Relaxed surfaces of LiSn2GaN4 (I-42m)

Miller indices refer to the conventional cell with roughly a = 4.8 Å, c = 9.2 Å. A slab's termination, or an adsorbate's site, needn't be the most stable one. Unless it was free, the lattice is the bulk crystal's, which may come from another functional.

A (102) slab (7 Ga, 7 Li, 28 N and 14 Sn atoms), relaxed in r2SCAN:
56
Lattice="4.788 0 0 0 13.2541 0 0 0 24.3611" pbc="T T F"
N 3.465 9.962 7.003
N 3.611 6.561 7.139
N 3.648 3.28 7.237
Li 2.545 4.892 7.198
N 3.458 13.1 7.284
Sn 2.591 8.243 7.393
Ga 2.556 11.455 7.45
Sn 2.569 1.677 7.462
N 1.07 1.593 8.838
Ga 4.751 3.221 8.795
N 1.127 4.758 8.839
Sn 4.762 6.475 8.814
Li 0.017 9.789 8.777
N 1.219 11.461 8.818
Sn 4.784 13.107 8.891
N 1.211 8.142 8.953
N 3.638 3.113 10.435
Sn 2.377 4.764 10.491
N 3.522 6.482 10.52
Ga 2.367 8.039 10.543
N 3.503 9.64 10.527
Li 2.376 1.454 10.562
Sn 2.366 11.358 10.571
N 3.616 13.012 10.604
N 1.249 8.011 12.127
N 1.087 1.294 12.177
Sn 4.754 3.05 12.171
N 1.249 4.66 12.234
Li 4.767 6.335 12.181
Sn 4.754 9.621 12.19
N 1.087 11.377 12.184
Ga 4.751 12.963 12.181
Sn 2.366 1.313 13.79
N 3.503 3.031 13.834
Ga 2.367 4.632 13.818
N 3.522 6.189 13.841
Li 2.376 11.217 13.799
N 3.616 12.913 13.757
Sn 2.377 7.907 13.87
N 3.638 9.558 13.926
N 1.211 4.529 15.408
N 1.219 1.21 15.543
Sn 4.762 6.196 15.548
N 1.127 7.913 15.522
N 1.07 11.078 15.523
Sn 4.784 12.818 15.47
Li 0.017 2.882 15.584
Ga 4.751 9.45 15.566
Ga 2.556 1.216 16.911
Sn 2.569 10.994 16.899
Sn 2.591 4.428 16.968
N 3.648 9.391 17.124
N 3.458 12.825 17.077
N 3.611 6.11 17.222
Li 2.545 7.779 17.163
N 3.465 2.709 17.358

A (103) slab (8 Ga, 8 Li, 32 N and 16 Sn atoms), relaxed in r2SCAN with the first 26 atoms held:
64
Lattice="8.849 0 0 2.5907 9.2189 0 0 0 24.5805" pbc="T T F"
Sn 8.092 0.213 10.359
Sn 9.388 4.822 10.359
N 1.871 3.271 10.682
N 3.166 7.881 10.682
Ga 3.668 3.943 11.003
Ga 4.963 8.552 11.003
N 4.852 2.434 11.324
N 6.147 7.043 11.324
Sn 6.797 3.063 11.646
Sn 8.092 7.673 11.646
N 7.99 1.418 12.039
N 9.285 6.027 12.039
Li 1.077 2.184 12.29
Li 2.372 6.794 12.29
N 2.331 0.521 12.542
N 3.626 5.131 12.542
Sn 4.206 1.305 12.934
Sn 5.502 5.914 12.934
N 6.834 4.363 13.257
N 8.129 8.973 13.257
Ga 7.335 0.425 13.578
Ga 8.631 5.035 13.578
N 9.815 3.526 13.899
N 11.11 8.135 13.899
Sn 2.911 4.155 14.222
Sn 4.206 8.765 14.222
Li 0.132 0.147 7.148
N 2.554 2.643 7.273
N 3.71 7.73 7.404
N 5.81 2.231 7.847
Sn 4.265 3.462 7.861
N 7.011 6.86 7.896
Sn 5.582 8.214 7.931
Ga 7.369 2.739 8.595
Ga 8.611 7.307 8.622
N 8.686 1.371 8.717
N 9.96 6.018 8.784
Sn 1.812 1.999 9.03
Sn 3.072 6.601 8.987
N 4.261 4.931 9.379
N 3.018 0.364 9.494
Li 6.208 5.645 9.545
Li 4.948 1.058 9.591
N 7.506 4.064 9.957
N 8.791 8.688 9.953
N 4.117 2.523 14.626
N 5.439 7.15 14.625
Li 6.039 3.24 14.991
Li 7.347 7.813 15.028
N 7.324 1.637 15.093
N 8.639 6.194 15.194
Sn 9.212 2.401 15.553
Sn 10.517 7.001 15.591
N 3.032 5.484 15.785
N 1.726 0.831 15.877
Ga 3.568 1.302 15.982
Ga 4.85 5.894 15.96
N 4.683 0.072 16.715
Sn 6.616 0.465 16.657
N 5.942 4.663 16.69
Sn 7.894 4.928 16.708
N 10.549 8.292 17.179
N 8.943 3.35 17.307
Li 3.394 9.174 17.439

A (112) slab (4 Ga, 4 Li, 16 N and 8 Sn atoms), relaxed in r2SCAN with the first 16 atoms held:
32
Lattice="5.697 0 0 0 6.7713 0 0 0 23.2278" pbc="T T F"
Ga 3.685 0 9.863
Sn 0.836 1.693 9.863
Li 3.685 3.386 9.863
Sn 0.836 5.078 9.863
N 1.846 0 10.495
N 4.572 1.602 10.519
N 4.572 5.17 10.519
N 1.737 3.386 10.642
Li 1.673 0 12.586
Sn 4.521 1.693 12.586
Ga 1.673 3.386 12.586
Sn 4.521 5.078 12.586
N 2.56 1.784 13.241
N 5.531 3.386 13.218
N 2.56 4.987 13.241
N 5.422 0 13.365
Sn 2.747 1.588 6.87
Sn 2.747 5.183 6.87
Li 5.558 0 7.368
N 3.714 3.386 7.518
Ga 5.57 3.386 7.468
N 0.806 1.776 7.757
N 0.806 4.995 7.757
N 3.654 0 7.925
Ga 5.303 0 15.356
Sn 2.431 1.702 15.352
Sn 2.431 5.069 15.352
N 3.45 0 15.829
N 0.451 1.626 15.835
N 0.451 5.145 15.835
N 3.327 3.386 16.048
Li 5.282 3.386 16.339

A (110) slab (4 Ga, 4 Li, 16 N and 8 Sn atoms), relaxed in r2SCAN with the first 16 atoms held:
32
Lattice="5.697 0 0 -1.6729 5.4458 0 0 0 26.2208" pbc="T T F"
N 4.81 0.656 10.526
Sn 2.848 0 10.617
Sn -0.836 2.723 10.617
N 1.125 3.379 10.708
Li 0 0 12.31
N 1.947 0.779 12.31
Ga 2.012 2.723 12.31
N 3.851 3.355 12.31
N 1.125 3.379 13.911
Sn 2.848 0 14.002
Sn -0.836 2.723 14.002
N 4.81 0.656 14.094
Ga 0 0 15.695
N 1.839 0.633 15.695
Li 2.012 2.723 15.695
N 3.959 3.502 15.695
N 1.083 3.409 6.936
Sn -0.78 2.694 7.247
Sn 1.22 5.401 7.247
N 4.833 0.638 7.287
N 1.838 0.652 8.901
Li 2.025 2.713 8.917
N 3.941 3.498 8.901
Ga -1.661 5.437 8.937
N 4.799 0.664 17.292
Sn 2.829 0.021 17.448
Sn 4.835 2.735 17.448
N 1.065 3.422 17.477
Ga 2.162 2.612 18.795
N 1.809 0.829 19.002
N 3.763 3.474 19.002
Li -1.591 5.385 19.096

A (111) slab (7 Ga, 7 Li, 28 N and 14 Sn atoms), relaxed in r2SCAN with the first 21 atoms held:
56
Lattice="6.7713 0 0 -3.3856 9.769 0 0 0 25.0985" pbc="T T F"
N -1.784 9.631 10.698
N 1.784 9.631 10.698
Sn -1.693 5.86 11.11
Sn 1.693 5.86 11.11
N 3.386 7.006 11.436
N 0 6.943 11.607
Li 0 3.124 11.904
Ga 3.386 3.124 11.904
N 1.784 4.159 12.286
N 4.987 4.159 12.286
Sn 1.693 0.389 12.698
Sn 5.078 0.389 12.698
N 3.386 1.535 13.024
N 0 1.471 13.195
Ga 0 7.422 13.492
Li 3.386 7.422 13.492
N -1.602 8.457 13.874
N 1.602 8.457 13.874
Sn 1.693 4.687 14.286
Sn 5.078 4.687 14.286
N 0 5.832 14.612
Li 0 0.039 7.275
Ga 3.386 0.008 7.376
N 1.752 0.796 7.547
N 5.02 0.796 7.547
N 0 7.857 7.592
Sn -1.846 6.889 7.698
Sn 1.846 6.889 7.698
N 3.386 8.077 8.452
Li 3.386 4.246 8.89
Ga 0 4.329 9.037
N -1.615 5.292 9.071
N 1.615 5.292 9.071
Sn 1.721 1.509 9.431
Sn 5.05 1.509 9.431
N 0 2.641 9.76
N 3.386 2.624 10.006
Ga 3.386 8.609 10.313
Li 0 8.628 10.491
N 3.386 5.715 14.781
Ga 0 1.867 15.107
Li 3.386 1.907 15.133
N 1.584 2.971 15.467
N 5.187 2.971 15.467
Sn -1.673 8.925 15.963
Sn 1.673 8.925 15.963
N 0 0.298 16.187
N 3.386 0.273 16.278
Ga 3.386 6.305 16.685
N -1.736 7.137 16.969
N 1.736 7.137 16.969
Sn 1.642 3.719 17.367
Sn 5.129 3.719 17.367
Li 0 6.512 17.714
N 3.386 4.597 17.843
N 0 4.289 18.328

A (114) slab (12 Ga, 12 Li, 48 N and 24 Sn atoms), relaxed in r2SCAN with the first 40 atoms held:
96
Lattice="8.849 0 0 3.6677 12.5121 0 0 0 25.7662" pbc="T T F"
N 0.575 0.238 10.935
N 6.834 6.494 10.935
Ga 2.372 0.982 10.951
N 7.99 3.309 11.037
Li 9.926 4.11 10.951
Ga 8.631 7.238 10.951
N 5.399 9.565 11.037
Li 7.335 10.367 10.951
Sn 5.502 0.446 11.899
N 2.331 2.699 11.865
Sn 4.206 3.574 11.899
N 9.815 5.995 11.865
Sn 2.911 6.702 11.899
N 8.589 8.955 11.865
Sn 10.465 9.83 11.899
N 7.224 12.251 11.865
N 5.539 2.294 12.832
Ga 7.335 3.038 12.848
Li 6.04 6.166 12.848
N 2.948 8.55 12.832
Ga 4.745 9.294 12.848
Li 12.298 12.422 12.848
N 4.104 5.364 12.934
N 10.362 11.62 12.934
N 8.519 1.794 13.762
Sn 1.615 2.501 13.797
N 7.294 4.754 13.762
Sn 9.169 5.629 13.797
N 5.929 8.05 13.762
Sn 7.874 8.757 13.797
N 4.703 11.01 13.762
Sn 6.578 11.885 13.797
Li 4.745 1.965 14.746
N 1.652 4.349 14.729
Ga 3.449 5.093 14.746
Li 11.003 8.221 14.746
N 7.911 10.605 14.729
Ga 9.708 11.349 14.746
N 2.808 1.163 14.832
N 9.067 7.419 14.832
N 10.632 10.692 5.249
N 11.215 11.445 5.784
Li 0.086 0.03 7.096
Ga 7.883 3.284 7.589
Sn 2.084 2.59 7.731
Sn 9.514 5.916 7.669
Sn 6.686 12.082 7.854
N 8.681 1.755 7.989
N 7.499 4.941 8.041
N 4.813 11.306 8.027
N 6.032 8.195 8.053
Sn 7.882 8.763 8.335
N 8.187 10.751 8.708
N 1.841 4.45 8.816
N 3.014 1.29 9.129
N 9.311 7.52 9.108
Li 11.14 8.294 9.183
Li 4.827 1.997 9.266
Ga 3.485 5.11 9.314
Ga 9.817 11.381 9.308
N 6.226 0.656 9.916
N 4.866 3.946 9.916
N 3.599 6.9 9.923
N 11.135 10.195 9.925
Sn 4.288 10.915 9.916
Sn 8.142 1.505 10.035
Sn 6.822 4.693 10.014
Sn 5.492 7.774 9.956
N 6.035 0.548 15.646
N 4.64 3.834 15.603
Sn 6.613 4.48 15.733
N 3.383 6.839 15.651
Sn 5.29 7.583 15.658
N 10.904 10.09 15.652
Sn 3.941 10.92 15.656
Sn 7.896 1.487 15.791
N 0.399 0.17 16.62
N 6.622 6.37 16.629
Ga 2.204 0.903 16.747
Ga 8.43 7.121 16.696
N 5.199 9.487 16.662
N 7.623 3.169 16.867
Li 7.066 10.236 16.901
Sn 3.705 3.67 17.466
Li 9.372 3.857 17.538
N 9.566 5.868 17.526
N 8.297 8.811 17.521
N 7.057 12.163 17.518
Sn 8.982 12.448 17.524
N 2.102 2.577 17.61
Sn 2.589 6.55 17.642
Sn 10.037 9.739 17.57
Ga 4.191 9.147 18.093
Li 5.887 5.85 18.396
N 4.026 5.38 18.493
N 2.613 8.512 18.6
